Relaxed structures: SrGeO3/SrTiO3 on SrTi0.5Ge0.5O3(001)

Each layer is strained to the substrate's lattice, and an alloy is one ordered cell. In a superlattice, the layers' middles were held while the interfaces relaxed.

Bulk SrGeO3, strained in its (001) plane, started from a⁻a⁻c⁻ tilts (SrGeO3), relaxed in r2SCAN:
{"group": "C2/c", "cell": {"a": 9.296, "b": 5.451, "c": 5.451, "beta": 125.9}, "sites": [["Ge", "4c", 0.25, 0.25, 0], ["O", "4e", 0, 0.2328, 0.75], ["O", "8f", 0.2416, 0.4997, 0.7413], ["Sr", "4e", 0, 0.2495, 0.25]]}

Bulk SrTiO3, strained in its (001) plane, started from a⁻a⁻c⁺ tilts (SrTiO3), relaxed in r2SCAN:
{"group": "Pnma", "cell": {"a": 5.451, "b": 7.887, "c": 5.451}, "sites": [["O", "4c", 0.0004, 0.25, 0.0101], ["O", "8d", 0.235, 0.0051, 0.735], ["Sr", "4c", 0.0017, 0.75, 0.4996], ["Ti", "4a", 0, 0, 0]]}

Bulk SrTiO3, strained in its (001) plane, started from a⁻a⁻c⁻ tilts (SrTiO3), relaxed in r2SCAN:
{"group": "C2/c", "cell": {"a": 9.596, "b": 5.451, "c": 5.451, "beta": 124.61}, "sites": [["O", "4e", 0, 0.2499, 0.25], ["O", "8f", 0.25, 0.4742, 0.7758], ["Sr", "4e", 0, 0.2501, 0.75], ["Ti", "4d", 0.25, 0.25, 0.5]]}

A superlattice of the two layers (11 Ge, 72 O, 24 Sr and 13 Ti atoms), relaxed in r2SCAN:
120
Lattice="5.451 0 0 0 5.451 0 0 -0.0001 46.3767" pbc="T T T"
O 0.048 0.001 1.872
Sr 2.725 0.002 1.886
Sr 0.002 2.727 1.886
O 2.687 2.727 1.909
O 4.094 1.365 3.717
O 4.088 4.094 3.717
Ge 5.449 0.001 3.758
O 1.364 1.359 3.802
Ge 2.728 2.727 3.77
O 1.359 4.089 3.802
Sr 2.727 0 5.647
O 5.372 0.001 5.649
O 2.805 2.726 5.647
Sr 5.45 2.726 5.647
Ge 0 0 7.53
O 1.363 1.363 7.467
Ge 2.725 2.725 7.53
O 1.363 4.088 7.467
O 4.088 1.363 7.594
O 4.088 4.088 7.594
O 0.094 0 9.413
Sr 2.723 0 9.413
Sr 0.003 2.725 9.413
O 2.631 2.726 9.413
O 4.088 1.363 11.232
O 4.088 4.088 11.232
Ge 0 0 11.295
Ge 2.725 2.726 11.295
O 1.363 1.363 11.359
O 1.363 4.088 11.359
Sr 2.728 0 13.178
O 5.357 0 13.178
O 2.82 2.725 13.178
Sr 5.448 2.726 13.178
O 1.359 1.366 15.007
O 1.366 4.092 15.007
Ge 5.448 0 15.062
O 4.085 1.359 15.119
Ge 2.728 2.726 15.062
O 4.092 4.085 15.119
O 0.069 0 16.946
Sr 2.723 0.001 16.946
Sr 0.002 2.727 16.946
O 2.656 2.726 16.946
Ge 0.001 0 18.831
O 4.106 1.381 18.801
Ge 2.724 2.726 18.831
O 4.07 4.107 18.801
O 1.381 1.345 18.874
O 1.344 4.07 18.874
Sr 2.726 0.001 20.706
O 2.76 2.725 20.701
Sr 5.45 2.726 20.706
O 5.415 5.45 20.701
O 3.973 1.247 22.708
O 1.249 1.476 22.676
Ti 2.727 2.725 22.685
O 4.204 3.972 22.708
O 1.477 4.202 22.676
Ti 5.449 5.45 22.685
Sr 0 2.723 24.647
Sr 2.725 5.449 24.647
O 2.71 2.725 24.653
O 0.015 5.45 24.653
O 1.504 1.22 26.635
O 4.228 1.501 26.623
Ti 2.724 2.724 26.629
O 1.221 3.945 26.635
O 3.948 4.227 26.623
Ti 0.001 5.449 26.629
O 5.447 0 28.604
O 2.729 2.725 28.604
Sr 5.45 2.724 28.603
Sr 2.726 5.449 28.603
Ti 0 0 30.581
O 3.947 1.222 30.58
O 1.222 1.503 30.581
Ti 2.725 2.725 30.581
O 4.229 3.947 30.58
O 1.504 4.229 30.581
Sr 2.725 0 32.555
O 5.45 0 32.555
Sr 0.001 2.725 32.555
O 2.726 2.725 32.555
Ti 0 0 34.53
O 1.504 1.222 34.529
O 4.229 1.503 34.53
Ti 2.725 2.725 34.53
O 1.222 3.947 34.529
O 3.947 4.229 34.53
O 0.001 0 36.504
Sr 2.726 0 36.504
O 2.725 2.725 36.504
Sr 5.45 2.725 36.504
Ti 0.001 0.001 38.482
O 3.948 1.223 38.482
O 1.221 1.505 38.477
Ti 2.725 2.726 38.476
O 4.229 3.949 38.482
O 1.504 4.231 38.477
O 2.718 2.726 40.45
O 0.008 0.001 40.459
Sr 2.725 0.002 40.457
Sr 0.001 2.728 40.457
Ti 5.45 0.002 42.436
O 1.491 1.237 42.433
O 4.217 1.493 42.414
Ti 2.727 2.728 42.415
O 1.236 3.962 42.433
O 3.96 4.218 42.414
Sr 2.726 0.001 44.407
O 5.431 0.002 44.415
Sr 0 2.727 44.407
O 2.746 2.727 44.389
Ge 0.001 0.002 46.321
O 4.098 1.325 46.343
O 1.325 1.356 46.302
Ti 2.724 2.727 46.327
O 1.357 4.129 46.302
O 4.129 4.097 46.343
